Relaxed point defects in YSc3O6 (P21/m)

Each is one defect in a periodic cell, named by the atoms that it adds and removes. Nearby atoms may have rearranged, and its site needn't be the most stable one. Unless it was free, the lattice is the bulk crystal's, which may come from another functional.

One O vacancy (O47Sc24Y8, charge +2), loosely relaxed in r2SCAN:
79
Lattice="-5.9269 0 -8.359 8.6502 -6.3667 0.001 -8.6502 -6.3667 -0.001" pbc="T T T"
Sc -8.714 -8.744 -8.293
Sc -8.673 -5.57 -8.29
Sc -0.102 -5.571 -8.318
Sc -8.716 -2.394 -8.292
O -7.071 -10.352 -7.991
O 1.581 -7.163 -7.99
O -6.906 -7.057 -8.029
O -6.901 -4.091 -8.031
O -2.257 -5.571 -7.619
O -2.127 -8.797 -7.457
O -10.8 -5.57 -7.468
O -2.128 -2.343 -7.457
Y -5.939 -8.747 -6.759
Y -5.939 -2.406 -6.76
Y 2.678 -5.575 -6.726
O -4.169 -7.114 -6.539
Y -6.007 -5.575 -6.533
O -4.165 -4.025 -6.536
O -4.163 -10.346 -6.428
O -4.163 -0.793 -6.429
O 0.315 -8.792 -6.235
O -8.336 -8.715 -6.235
O -8.339 -5.571 -6.193
O 0.18 -5.57 -6.243
Sc -2.944 -11.937 -5.584
Sc -2.942 -8.777 -5.567
Sc -2.894 -5.573 -5.649
Sc -2.943 -2.364 -5.565
Sc 0.147 -7.169 -4.987
Sc 0.146 -3.97 -4.986
O -6.396 -10.357 -4.932
Sc -8.499 -7.161 -4.915
O -6.37 -7.18 -4.905
O 2.254 -7.149 -4.932
Sc -8.497 -3.977 -4.916
O -6.369 -3.96 -4.905
O -1.921 -10.344 -4.664
O -10.572 -7.162 -4.664
O -1.936 -7.177 -4.687
O -1.938 -3.966 -4.687
O -4.037 -8.778 -3.687
O -4.032 -5.57 -3.749
O 4.62 -5.57 -3.657
O -4.039 -2.363 -3.687
Sc -6.11 -8.78 -3.409
O 0.433 -8.767 -3.414
Sc 2.54 -8.728 -3.408
O -8.191 -5.572 -3.374
Sc -6.091 -5.571 -3.356
O 0.406 -5.572 -3.424
Sc 2.528 -5.572 -3.431
O 0.433 -2.377 -3.415
Sc -2.98 -10.354 -2.78
Sc -3.072 -7.151 -2.783
Sc -3.072 -3.99 -2.782
Sc -2.981 -0.789 -2.78
O -6.129 -7.187 -2.131
O -6.131 -3.954 -2.13
O 2.299 -7.077 -2.047
O -1.8 -5.57 -1.963
O 2.299 -4.066 -2.047
O -1.784 -11.937 -1.911
O -1.769 -8.743 -1.923
O -1.768 -2.398 -1.923
Y -0.07 -7.235 -1.752
Y -0.065 -3.901 -1.751
Y 0.055 -10.353 -1.601
Y -8.594 -7.142 -1.601
O -3.748 -10.301 -0.87
O 4.901 -7.207 -0.87
O -3.715 -7.149 -0.838
O -3.715 -3.991 -0.838
O 1.154 -8.772 -0.38
O -7.475 -5.566 -0.362
O 1.156 -2.362 -0.379
Sc 2.914 -7.299 -0.074
Sc -5.817 -7.132 -0.051
Sc 2.916 -3.846 -0.075
Sc 2.834 -10.374 -0.048

One O vacancy (O47Sc24Y8), relaxed in r2SCAN:
79
Lattice="-5.9269 0 -8.359 8.6502 -6.3667 0.001 -8.6502 -6.3667 -0.001" pbc="T T T"
Sc -8.761 -8.745 -8.271
Sc -8.677 -5.568 -8.295
Sc -0.081 -5.569 -8.276
Sc -8.759 -2.392 -8.271
O -7.06 -10.352 -7.988
O 1.589 -7.159 -7.987
O -7.064 -7.143 -7.973
O -7.064 -4.001 -7.974
O -2.166 -8.753 -7.492
O -2.175 -5.569 -7.503
O -2.166 -2.384 -7.492
Y -5.971 -8.762 -6.736
Y -5.921 -5.575 -6.727
Y 2.724 -5.575 -6.731
Y -5.97 -2.388 -6.736
O -4.105 -10.367 -6.444
O -4.146 -7.16 -6.441
O -4.146 -3.978 -6.441
O -4.108 -0.773 -6.446
O -8.387 -8.757 -6.21
O 0.264 -8.748 -6.209
O -8.587 -5.568 -6.209
O 0.247 -5.569 -6.205
Sc -2.926 -8.757 -5.593
Sc -11.494 -5.567 -5.613
Sc -2.897 -5.569 -5.586
Sc -2.926 -2.381 -5.593
O -6.367 -10.341 -4.963
O 2.283 -7.161 -4.961
O -6.391 -7.145 -4.975
O -6.391 -3.991 -4.975
Sc -8.504 -7.161 -4.933
Sc 0.161 -7.157 -4.933
Sc -8.503 -3.974 -4.933
Sc 0.161 -3.978 -4.933
O -1.916 -7.162 -4.652
O -1.916 -3.977 -4.652
O -1.915 -10.325 -4.644
O -10.565 -7.18 -4.645
O -4.017 -8.747 -3.688
O -4.012 -5.569 -3.695
O 4.645 -5.57 -3.706
O -4.016 -2.39 -3.688
Sc -6.089 -8.756 -3.43
Sc 2.562 -8.752 -3.43
O 0.446 -8.749 -3.404
O -8.204 -5.57 -3.415
Sc -6.092 -5.571 -3.435
O 0.458 -5.57 -3.406
Sc 2.576 -5.571 -3.432
O 0.445 -2.391 -3.404
Sc -3.012 -10.346 -2.766
Sc -3.019 -7.16 -2.755
Sc -3.019 -3.977 -2.755
Sc -3.013 -0.791 -2.767
O -6.183 -7.162 -2.17
O 2.473 -7.163 -2.154
O -6.183 -3.977 -2.171
O 2.473 -3.976 -2.154
O -1.778 -11.936 -1.918
O -1.793 -8.734 -1.905
O -1.774 -5.57 -1.923
O -1.793 -2.407 -1.904
Y 0.041 -10.339 -1.621
Y -8.61 -7.155 -1.623
Y 0.041 -7.153 -1.632
Y 0.041 -3.975 -1.633
O -3.749 -10.341 -0.851
O 4.902 -7.164 -0.85
O -3.775 -7.119 -0.813
O -3.776 -4.02 -0.812
O 1.12 -8.743 -0.368
O -7.509 -5.567 -0.383
O 1.15 -5.566 -0.368
O 1.12 -2.391 -0.369
Sc 2.825 -10.343 -0.097
Sc -5.828 -7.163 -0.096
Sc 2.823 -7.167 -0.078
Sc 2.822 -3.973 -0.078

One O vacancy (O47Sc24Y8, charge +1, atomic moments summing to 0.6 μB), relaxed in r2SCAN:
79
Lattice="-5.9269 0 -8.359 8.6502 -6.3667 0.001 -8.6502 -6.3667 -0.001" pbc="T T T"
Sc -8.785 -8.736 -8.267
Sc -8.579 -5.57 -8.309
Sc -0.052 -5.569 -8.265
Sc -8.784 -2.403 -8.267
O -7.043 -10.356 -7.985
O 1.607 -7.157 -7.984
O -7.056 -7.093 -7.935
O -7.057 -4.051 -7.936
O -2.174 -8.761 -7.504
O -2.161 -5.57 -7.497
O -2.174 -2.378 -7.503
Y -5.985 -8.758 -6.745
Y -5.787 -5.575 -6.726
Y 2.777 -5.575 -6.726
Y -5.986 -2.393 -6.745
O -4.034 -10.408 -6.463
O -4.035 -0.731 -6.464
O -4.122 -7.167 -6.439
O -4.124 -3.973 -6.439
O -8.391 -8.756 -6.218
O 0.259 -8.75 -6.217
O -9.067 -5.569 -6.226
O 0.244 -5.57 -6.195
Sc -2.924 -8.75 -5.588
Sc -11.375 -5.569 -5.571
Sc -2.837 -5.57 -5.567
Sc -2.925 -2.39 -5.587
O -6.347 -10.328 -4.98
Sc -8.535 -7.161 -4.954
O 2.304 -7.176 -4.98
O -6.422 -7.111 -5.011
Sc -8.535 -3.977 -4.954
O -6.421 -4.026 -5.01
Sc 0.171 -7.158 -4.937
Sc 0.172 -3.98 -4.937
O -1.92 -10.277 -4.579
O -10.57 -7.23 -4.581
O -1.904 -7.166 -4.634
O -1.905 -3.974 -4.634
O -4.027 -8.73 -3.69
O -4.013 -5.57 -3.702
O 4.676 -5.57 -3.732
O -4.026 -2.409 -3.69
Sc -6.106 -5.571 -3.455
Sc -6.095 -8.753 -3.446
O 0.44 -8.753 -3.413
Sc 2.555 -8.756 -3.446
O -8.22 -5.571 -3.449
O 0.482 -5.571 -3.404
Sc 2.595 -5.571 -3.441
O 0.44 -2.388 -3.413
Sc -3.039 -10.337 -2.759
Sc -3.038 -0.803 -2.759
Sc -3.032 -7.156 -2.746
Sc -3.033 -3.984 -2.746
O -6.197 -7.165 -2.184
O 2.497 -7.17 -2.169
O -6.196 -3.975 -2.184
O 2.497 -3.97 -2.169
O -1.779 -11.937 -1.913
O -1.805 -8.71 -1.879
O -1.752 -5.571 -1.924
O -1.805 -2.431 -1.879
Y 0.01 -10.338 -1.645
Y -8.639 -7.158 -1.646
Y 0.055 -7.157 -1.645
Y 0.054 -3.974 -1.644
O -3.743 -10.341 -0.835
O 4.908 -7.167 -0.835
O -3.792 -7.07 -0.776
O -3.792 -4.072 -0.775
O 1.132 -8.755 -0.371
O -7.487 -5.567 -0.396
O 1.191 -5.566 -0.387
O 1.132 -2.38 -0.371
Sc 2.769 -10.308 -0.125
Sc -5.881 -7.199 -0.125
Sc 2.847 -7.156 -0.083
Sc 2.846 -3.985 -0.083

Mg in place of one Sc atom (MgO48Sc23Y8, charge -1), loosely relaxed in r2SCAN:
80
Lattice="-5.9269 0 -8.359 8.6502 -6.3667 0.001 -8.6502 -6.3667 -0.001" pbc="T T T"
Sc -8.737 -8.759 -8.299
Sc -8.773 -5.569 -8.274
Sc -0.07 -5.572 -8.292
Sc -8.738 -2.385 -8.298
O -7.057 -10.353 -7.993
O -7.07 -7.168 -7.996
O 1.595 -7.165 -7.99
O -7.067 -3.981 -7.996
O -2.167 -8.75 -7.505
O -10.827 -5.571 -7.483
O -2.17 -5.573 -7.509
O -2.168 -2.392 -7.506
Y -5.957 -8.764 -6.73
Y -5.972 -5.577 -6.734
Y 2.74 -5.575 -6.711
Y -5.956 -2.394 -6.727
O -4.172 -10.313 -6.462
O -4.155 -3.987 -6.45
O -4.171 -0.83 -6.46
O -4.155 -7.158 -6.45
O -8.394 -8.754 -6.217
O 0.257 -8.755 -6.216
O -8.367 -5.571 -6.217
O 0.256 -5.572 -6.213
Mg -2.923 -11.938 -5.574
Sc -2.926 -8.802 -5.598
Sc -2.928 -5.572 -5.603
Sc -2.927 -2.345 -5.598
O -6.378 -10.346 -4.948
Sc -8.517 -7.156 -4.94
O -6.378 -7.164 -4.95
Sc 0.158 -7.162 -4.94
O 2.272 -7.162 -4.948
Sc -8.518 -3.985 -4.94
O -6.38 -3.979 -4.949
Sc 0.159 -3.98 -4.94
O -1.916 -10.35 -4.667
O -10.566 -7.162 -4.669
O -1.919 -7.167 -4.675
O -1.917 -3.978 -4.675
O -4.013 -8.756 -3.693
O -4.01 -5.571 -3.694
O 4.635 -5.571 -3.689
O -4.013 -2.386 -3.692
Sc -6.088 -8.752 -3.426
O 0.451 -8.753 -3.409
Sc 2.563 -8.762 -3.426
O -8.198 -5.572 -3.406
Sc -6.089 -5.573 -3.428
O 0.449 -5.574 -3.409
Sc 2.579 -5.572 -3.428
O 0.45 -2.391 -3.409
Sc -2.994 -10.365 -2.803
Sc -2.999 -7.167 -2.774
Sc -2.998 -3.976 -2.774
Sc -2.995 -0.778 -2.803
O -6.182 -7.162 -2.146
O 2.467 -7.164 -2.15
O -6.183 -3.983 -2.145
O 2.467 -3.98 -2.149
O -1.759 -11.939 -1.923
O -1.768 -8.752 -1.926
O -1.779 -5.573 -1.929
O -1.767 -2.391 -1.925
Y 0.045 -10.337 -1.627
Y -8.603 -7.16 -1.629
Y 0.036 -7.157 -1.631
Y 0.037 -3.977 -1.632
O -3.739 -10.352 -0.869
O -3.749 -7.168 -0.864
O 4.911 -7.16 -0.868
O -3.75 -3.976 -0.866
O 1.132 -8.739 -0.379
O -7.506 -5.568 -0.369
O 1.137 -5.569 -0.375
O 1.132 -2.398 -0.378
Sc 2.82 -7.168 -0.078
Sc 2.821 -3.978 -0.078
Sc 2.823 -10.365 -0.046
Sc -5.828 -7.145 -0.049

Mg in place of one Sc atom (MgO48Sc23Y8, charge +1), loosely relaxed in r2SCAN:
80
Lattice="-5.9269 0 -8.359 8.6502 -6.3667 0.001 -8.6502 -6.3667 -0.001" pbc="T T T"
Sc -8.816 -8.698 -8.275
Sc -8.512 -5.53 -8.34
Sc -0.08 -5.547 -8.277
Sc -8.754 -2.373 -8.269
O -7.048 -10.358 -8.001
O 1.572 -7.201 -7.995
O -7.026 -7.13 -8.006
O -7.019 -4.006 -8.007
O -2.202 -8.737 -7.514
O -2.153 -5.545 -7.49
O -2.19 -2.343 -7.505
O -11.324 -5.222 -7.19
Y -6.038 -8.719 -6.773
Y 2.706 -5.645 -6.758
Y -5.878 -5.571 -6.705
Y -5.956 -2.414 -6.747
O -3.851 -10.789 -6.577
O -4.198 -0.901 -6.456
O -4.122 -7.179 -6.431
O -4.134 -3.995 -6.444
O -8.512 -5.584 -6.264
O -8.376 -8.754 -6.239
O 0.194 -8.764 -6.204
O 0.278 -5.576 -6.212
Sc -2.889 -5.55 -5.58
Sc -2.934 -2.362 -5.586
Sc -2.79 -8.726 -5.544
Mg -2.881 -12.022 -5.265
O -6.24 -10.332 -5.068
Sc -8.523 -7.155 -4.959
O 2.27 -7.18 -4.96
O -6.389 -7.148 -4.987
Sc -8.53 -4.009 -4.953
O -6.399 -3.995 -4.995
Sc 0.188 -3.981 -4.954
Sc 0.174 -7.16 -4.936
O -1.885 -3.978 -4.664
O -1.915 -10.337 -4.582
O -10.552 -7.218 -4.598
O -1.904 -7.153 -4.63
O -3.994 -8.736 -3.728
O -4.01 -5.557 -3.697
O -4.022 -2.406 -3.679
O 4.64 -5.588 -3.62
Sc -6.067 -8.75 -3.459
Sc 2.549 -8.754 -3.481
Sc -6.099 -5.594 -3.455
O 0.432 -8.753 -3.404
O -8.211 -5.598 -3.434
O 0.485 -5.554 -3.428
Sc 2.594 -5.593 -3.429
O 0.476 -2.419 -3.436
Sc -3.03 -10.334 -2.759
Sc -2.995 -3.97 -2.781
Sc -3.064 -7.14 -2.718
Sc -3.024 -0.819 -2.736
O -6.137 -7.178 -2.169
O 2.473 -7.19 -2.154
O -6.206 -3.979 -2.223
O 2.497 -3.978 -2.183
O -1.782 -11.934 -1.903
O -1.837 -8.693 -1.885
O -1.735 -5.577 -1.946
O -1.783 -2.415 -1.908
Y -0.01 -10.362 -1.657
Y -8.647 -7.174 -1.677
Y 0.06 -7.172 -1.667
Y 0.088 -3.977 -1.665
O -3.758 -10.313 -0.836
O 4.898 -7.158 -0.83
O -3.756 -4.032 -0.821
O -3.811 -6.993 -0.724
O -7.549 -5.607 -0.438
O 1.184 -5.572 -0.382
O 1.167 -2.371 -0.399
Sc 2.828 -10.199 -0.26
O 1.149 -8.793 -0.347
Sc 2.824 -7.109 -0.062
Sc 2.837 -3.959 -0.087
Sc -5.961 -7.147 -0.042

Cd in place of one Sc atom (CdO48Sc23Y8, charge +1), loosely relaxed in r2SCAN:
80
Lattice="-5.9269 0 -8.359 8.6502 -6.3667 0.001 -8.6502 -6.3667 -0.001" pbc="T T T"
Sc -8.82 -8.677 -8.267
Sc -8.527 -5.519 -8.337
Sc -0.072 -5.535 -8.27
Sc -8.749 -2.368 -8.259
O -7.045 -10.365 -8.006
O 1.556 -7.211 -8
O -7.04 -7.116 -7.986
O -7.022 -4.03 -7.989
O -2.188 -8.703 -7.503
O -2.149 -5.526 -7.487
O -2.19 -2.324 -7.496
O -11.402 -5.198 -7.348
Y -6.032 -8.738 -6.792
Y 2.715 -5.654 -6.775
Y -5.963 -2.42 -6.756
O -3.904 -10.72 -6.708
Y -5.857 -5.58 -6.717
O -4.217 -0.934 -6.485
O -4.121 -7.168 -6.433
O -4.13 -3.996 -6.442
O -8.625 -5.594 -6.252
O -8.355 -8.773 -6.244
O 0.227 -8.761 -6.206
O 0.286 -5.581 -6.211
Sc -2.885 -5.548 -5.577
Sc -2.947 -2.398 -5.585
Sc -2.806 -8.686 -5.542
Cd -11.316 -5.709 -5.262
O -6.232 -10.344 -5.068
Sc -8.476 -7.184 -4.959
O -6.379 -7.153 -5
O 2.275 -7.174 -4.959
Sc -8.5 -3.994 -4.953
O -6.394 -4.01 -5.007
Sc 0.175 -7.161 -4.935
Sc 0.188 -3.989 -4.949
O -1.884 -3.998 -4.662
O -1.902 -7.135 -4.628
O -1.85 -10.179 -4.502
O -1.792 -1.086 -4.434
O -4 -8.725 -3.725
O -4.014 -5.553 -3.699
O -4.033 -2.415 -3.676
Sc -6.061 -8.768 -3.46
Sc 2.547 -8.746 -3.493
O -8.214 -5.604 -3.457
Sc -6.097 -5.602 -3.459
O 4.611 -5.58 -3.504
O 0.44 -8.741 -3.404
O 0.48 -5.563 -3.422
Sc 2.585 -5.595 -3.424
O 0.496 -2.451 -3.432
Sc -2.987 -3.973 -2.776
Sc -3.04 -10.308 -2.729
Sc 5.594 -7.203 -2.696
Sc -3.072 -7.13 -2.71
O -6.136 -7.187 -2.186
O 2.481 -7.201 -2.15
O -6.23 -3.982 -2.248
O 2.498 -3.981 -2.173
O -1.79 -11.931 -1.911
O -1.842 -8.672 -1.867
O -1.745 -5.576 -1.941
O -1.789 -2.436 -1.876
Y -0.017 -10.378 -1.66
Y -8.682 -7.188 -1.706
Y 0.049 -7.174 -1.661
Y 0.085 -3.987 -1.659
O -3.756 -10.293 -0.817
O 4.898 -7.151 -0.806
O -3.76 -4.016 -0.827
O -3.823 -6.981 -0.727
O -7.606 -5.65 -0.483
O 1.131 -8.765 -0.369
O 1.191 -5.571 -0.382
O 1.154 -2.382 -0.412
Sc 2.835 -10.111 -0.31
Sc -5.993 -7.144 -0.074
Sc 2.824 -7.077 -0.06
Sc 2.842 -3.942 -0.084

Cd in place of one Sc atom (CdO48Sc23Y8, atomic moments summing to 0.9 μB), loosely relaxed in r2SCAN:
80
Lattice="-5.9269 0 -8.359 8.6502 -6.3667 0.001 -8.6502 -6.3667 -0.001" pbc="T T T"
Sc -8.747 -8.756 -8.292
Sc -8.748 -5.573 -8.282
Sc -0.072 -5.576 -8.277
Sc -8.75 -2.386 -8.299
O -7.067 -10.356 -7.988
O -7.069 -7.165 -7.999
O 1.567 -7.162 -7.995
O -7.074 -3.997 -8
O -2.183 -8.766 -7.516
O -10.822 -5.57 -7.53
O -2.154 -5.573 -7.487
O -2.177 -2.379 -7.51
Y -5.974 -8.761 -6.731
Y -5.968 -5.583 -6.735
Y 2.69 -5.587 -6.698
Y -5.98 -2.398 -6.737
O -4.147 -10.356 -6.436
O -4.15 -7.168 -6.445
O -4.15 -3.983 -6.444
O -4.14 -0.782 -6.432
O -8.407 -8.75 -6.227
O 0.225 -8.774 -6.234
O -8.414 -5.577 -6.221
O 0.286 -5.575 -6.196
Sc -2.923 -8.764 -5.599
Sc -11.539 -5.576 -5.602
Sc -2.928 -5.572 -5.593
Sc -2.93 -2.385 -5.602
O -6.392 -10.263 -5.01
O 2.249 -7.279 -5.024
O -6.371 -7.151 -4.966
O -6.379 -4.006 -4.969
Sc -8.484 -7.166 -4.938
Sc 0.161 -7.188 -4.949
Sc -8.49 -3.986 -4.941
Sc 0.157 -3.966 -4.942
O -1.902 -10.335 -4.678
O -10.547 -7.184 -4.682
O -1.918 -7.168 -4.677
O -1.919 -3.98 -4.677
O -4.002 -8.764 -3.694
O -4.005 -5.573 -3.693
O 4.765 -5.58 -3.711
O -4.008 -2.382 -3.694
Sc 2.56 -8.773 -3.457
Sc -6.083 -8.755 -3.425
O 0.437 -8.774 -3.421
O -8.205 -5.578 -3.415
Sc -6.087 -5.579 -3.442
O 0.36 -5.577 -3.39
Cd 2.632 -5.574 -3.4
O 0.441 -2.386 -3.419
Sc -2.979 -10.351 -2.77
Sc -2.999 -7.172 -2.781
Sc -2.998 -3.974 -2.784
Sc -2.971 -0.804 -2.776
O -6.194 -7.151 -2.153
O -6.197 -3.994 -2.158
O 2.394 -7.307 -2.069
O 2.418 -3.841 -2.061
O -1.747 -11.94 -1.909
O -1.766 -8.756 -1.92
O -1.757 -5.567 -1.943
O -1.762 -2.395 -1.922
Y 0.044 -10.356 -1.638
Y -8.603 -7.157 -1.629
Y 0.042 -7.176 -1.622
Y 0.065 -3.954 -1.615
O -3.74 -10.358 -0.866
O -3.741 -7.161 -0.876
O 4.9 -7.155 -0.875
O -3.744 -3.984 -0.878
O 1.126 -8.786 -0.355
O -7.512 -5.57 -0.359
O 1.153 -5.574 -0.371
O 1.117 -2.346 -0.337
Sc 2.81 -10.353 -0.093
Sc -5.843 -7.166 -0.087
Sc 2.828 -7.16 -0.058
Sc 2.825 -3.979 -0.066

Cd in place of one Sc atom (CdO108Sc53Y18, charge -1), relaxed in r2SCAN:
180
Lattice="-8.6502 -9.55 -0.001 2.7233 -9.55 -8.358 5.9269 -9.55 8.359" pbc="T T T"
O 1.581 -10.342 -7.989
O -2.164 -15.109 -7.497
Y -5.908 -18.305 -6.713
Y 2.677 -11.944 -6.734
O -4.221 -20.016 -6.508
O -4.219 -16.591 -6.51
O 0.271 -15.116 -6.208
O 0.253 -11.938 -6.207
Cd -2.882 -18.304 -5.552
Sc -2.938 -15.135 -5.592
Sc -2.925 -11.941 -5.597
Sc 0.149 -16.708 -4.933
Sc 0.149 -13.531 -4.929
O 2.268 -13.528 -4.948
Sc 0.162 -10.344 -4.932
O 2.273 -10.339 -4.935
O 2.274 -7.172 -4.937
O -1.925 -13.517 -4.669
O -1.917 -10.344 -4.672
O -1.857 -16.566 -4.553
O -1.856 -20.041 -4.55
O -4.021 -15.114 -3.68
O 4.639 -15.124 -3.685
O -4.012 -11.936 -3.693
O 4.627 -11.946 -3.675
O -4.05 -18.305 -3.536
O 0.464 -21.5 -3.396
O 0.454 -18.303 -3.405
Sc 2.563 -18.301 -3.428
Sc -6.086 -15.127 -3.424
O 0.461 -15.107 -3.394
Sc 2.564 -15.116 -3.424
Sc -6.086 -11.942 -3.424
O 0.447 -11.937 -3.405
Sc 2.562 -11.934 -3.422
O 0.437 -8.754 -3.396
Sc 2.559 -8.756 -3.403
O 0.448 -5.57 -3.408
Sc -3.004 -23.078 -2.764
Sc -3.002 -19.901 -2.755
Sc -3 -16.707 -2.757
Sc 5.647 -16.713 -2.762
Sc -3.002 -13.53 -2.765
Sc -3 -10.348 -2.771
O 2.472 -19.892 -2.15
O -6.182 -13.534 -2.151
O -6.19 -10.348 -2.154
O 2.469 -16.711 -2.149
O 2.465 -13.527 -2.144
O 2.443 -10.355 -2.131
O 2.444 -7.154 -2.133
O -1.775 -24.674 -1.917
O -1.773 -21.503 -1.897
O -1.761 -18.304 -1.897
O -1.769 -15.104 -1.894
O -1.768 -11.943 -1.92
O -1.78 -8.753 -1.92
O -1.771 -5.565 -1.928
Y 0.038 -23.072 -1.629
Y 0.034 -19.894 -1.636
Y 0.034 -16.71 -1.634
Y 0.041 -13.53 -1.624
Y 0.039 -10.35 -1.623
Y 0.039 -7.162 -1.624
Y 0.04 -3.983 -1.632
O 4.902 -19.89 -0.856
O 4.902 -16.718 -0.854
O -3.754 -13.53 -0.857
O 4.895 -13.538 -0.853
O -3.743 -10.371 -0.876
O -3.742 -7.134 -0.876
O -3.749 -19.905 -0.836
O -3.749 -16.708 -0.838
O 1.127 -24.644 -0.393
O 1.142 -21.479 -0.37
O 1.141 -18.302 -0.37
O 1.142 -15.123 -0.363
O -7.524 -11.961 -0.391
O 1.136 -11.943 -0.356
O 1.132 -8.756 -0.359
O 1.134 -5.571 -0.362
Sc 2.814 -23.075 -0.074
Sc 2.816 -19.891 -0.079
Sc 2.816 -16.715 -0.078
Sc -5.839 -13.529 -0.073
Sc 2.813 -13.533 -0.075
Sc -5.838 -10.355 -0.079
Sc 2.814 -10.35 -0.07
Sc -5.837 -7.15 -0.081
Sc 2.813 -7.162 -0.071
Sc -2.813 -21.497 0.081
Sc 5.833 -21.483 0.078
Sc -2.816 -18.306 0.079
Sc 5.855 -18.304 0.086
Sc -2.817 -15.117 0.081
Sc 5.833 -15.126 0.078
Sc -2.816 -11.94 0.078
Sc -2.845 -8.752 0.064
Sc -2.813 -5.562 0.078
O -1.148 -23.074 0.369
O -1.134 -19.896 0.372
O -1.135 -16.711 0.373
O 7.509 -16.717 0.37
O -1.138 -13.53 0.373
O -1.143 -10.348 0.367
O -1.144 -7.162 0.366
O -1.152 -3.985 0.357
O -4.896 -8.752 0.73
O 3.751 -21.48 0.854
O 3.754 -18.302 0.858
O -4.904 -15.119 0.86
O 3.75 -15.124 0.858
O -4.89 -11.944 0.864
O 3.747 -11.945 0.863
O 3.746 -8.755 0.862
Y -0.043 -24.666 1.622
Y -0.039 -21.488 1.627
Y -0.04 -18.302 1.627
Y -0.042 -15.121 1.629
Y -0.046 -11.938 1.632
Y -0.058 -8.756 1.624
Y -0.046 -5.569 1.631
O 1.769 -23.056 1.915
O 1.772 -19.889 1.917
O 1.774 -16.713 1.92
O 1.773 -13.533 1.924
O 1.772 -10.349 1.922
O 1.768 -7.168 1.92
O 1.766 -3.999 1.919
O -2.453 -11.941 2.149
O -2.49 -8.753 2.143
O -2.47 -21.486 2.153
O -2.467 -18.304 2.151
O 6.189 -18.305 2.155
O -2.468 -15.12 2.154
O 6.178 -15.123 2.152
Sc 3.006 -18.305 2.763
Sc 3.006 -15.122 2.765
Sc -5.664 -11.922 2.768
Sc 3.002 -11.938 2.768
Sc 2.996 -8.753 2.767
Sc 2.997 -5.566 2.767
O -0.455 -23.078 3.405
Sc -2.567 -19.895 3.427
O -0.452 -19.896 3.403
Sc -2.568 -16.711 3.427
O -0.452 -16.713 3.405
Sc 6.091 -16.718 3.427
Sc -2.573 -13.525 3.428
O -0.451 -13.531 3.406
Sc 6.084 -13.531 3.426
Sc -2.574 -10.348 3.426
O -0.45 -10.344 3.407
O -0.451 -7.162 3.406
O -4.643 -16.715 3.691
O 4.012 -16.712 3.687
O -4.647 -13.54 3.693
O 4.009 -13.529 3.693
O 4.008 -10.344 3.692
O 1.916 -18.304 4.664
O 1.916 -15.121 4.662
O 1.92 -11.936 4.666
O 1.917 -8.754 4.67
O -2.275 -21.489 4.95
Sc -0.158 -18.305 4.936
Sc -0.159 -15.118 4.935
Sc -0.157 -11.936 4.935
O -2.273 -18.304 4.953
O -2.274 -15.12 4.951
Sc 2.927 -16.71 5.589
Sc 2.92 -13.529 5.595
Sc 2.924 -10.344 5.596
O -0.262 -16.711 6.204
O -0.241 -13.526 6.207
O 4.152 -11.934 6.437
O 4.156 -8.754 6.438
Y -2.683 -16.709 6.734
Y 5.968 -10.348 6.736
O 2.176 -13.521 7.499
O -1.593 -18.303 7.986

V in place of one Sc atom (O48Sc23VY8, atomic moments summing to 1.9 μB), loosely relaxed in r2SCAN:
80
Lattice="-5.9269 0 -8.359 8.6502 -6.3667 0.001 -8.6502 -6.3667 -0.001" pbc="T T T"
Sc -8.745 -8.752 -8.289
Sc -8.738 -5.574 -8.28
Sc -0.09 -5.569 -8.281
Sc -8.735 -2.395 -8.281
O -7.071 -10.347 -7.993
O -7.063 -7.163 -7.997
O 1.591 -7.171 -7.988
O -7.062 -3.983 -7.995
O -2.17 -8.76 -7.503
O -10.834 -5.578 -7.5
O -2.168 -5.569 -7.498
O -2.18 -2.392 -7.512
Y -5.965 -8.75 -6.732
Y -5.966 -5.575 -6.721
Y 2.682 -5.574 -6.702
Y -5.957 -2.402 -6.732
O -4.154 -10.344 -6.445
O -4.147 -7.164 -6.437
O -4.145 -3.981 -6.441
O -4.162 -0.809 -6.444
O -8.406 -8.75 -6.212
O 0.273 -8.746 -6.202
O -8.396 -5.569 -6.21
O 0.268 -5.571 -6.208
Sc -2.939 -11.941 -5.596
Sc -2.922 -8.756 -5.598
Sc -2.925 -5.573 -5.593
Sc -2.915 -2.391 -5.598
O -6.376 -10.327 -4.961
O -6.383 -7.164 -4.955
O -6.379 -3.977 -4.958
Sc -8.494 -7.157 -4.933
Sc 0.165 -7.16 -4.925
O 2.285 -7.111 -4.909
Sc -8.486 -3.977 -4.93
Sc 0.167 -3.971 -4.937
O -1.928 -10.359 -4.663
O -10.579 -7.154 -4.661
O -1.906 -7.163 -4.669
O -1.91 -3.983 -4.667
O -4.012 -8.751 -3.696
O -4.008 -5.574 -3.691
O 4.553 -5.577 -3.697
O -4.013 -2.393 -3.698
V 2.533 -5.564 -3.47
Sc -6.086 -8.782 -3.436
O 0.451 -8.749 -3.404
Sc 2.565 -8.719 -3.406
O -8.204 -5.573 -3.401
Sc -6.084 -5.57 -3.423
O 0.513 -5.576 -3.41
O 0.45 -2.402 -3.405
Sc -3.037 -10.357 -2.773
Sc -2.994 -7.168 -2.768
Sc 5.606 -7.157 -2.768
Sc -3.003 -3.979 -2.77
O -6.181 -7.174 -2.158
O 2.482 -4.072 -2.205
O -6.18 -3.973 -2.151
O 2.468 -7.132 -2.149
O -1.797 -11.942 -1.928
O -1.783 -8.765 -1.922
O -1.755 -5.57 -1.933
O -1.784 -2.387 -1.92
Y 0.032 -10.34 -1.632
Y -8.617 -7.17 -1.633
Y 0.063 -7.152 -1.635
Y 0.047 -3.985 -1.635
O -3.761 -10.346 -0.859
O -3.747 -7.158 -0.861
O -3.746 -3.989 -0.858
O 4.903 -7.168 -0.847
O 1.144 -8.749 -0.374
O -7.517 -5.572 -0.371
O 1.142 -5.564 -0.354
O 1.152 -2.409 -0.387
Sc 2.816 -10.349 -0.08
Sc -5.836 -7.17 -0.088
Sc 2.827 -7.157 -0.09
Sc 2.816 -3.997 -0.093
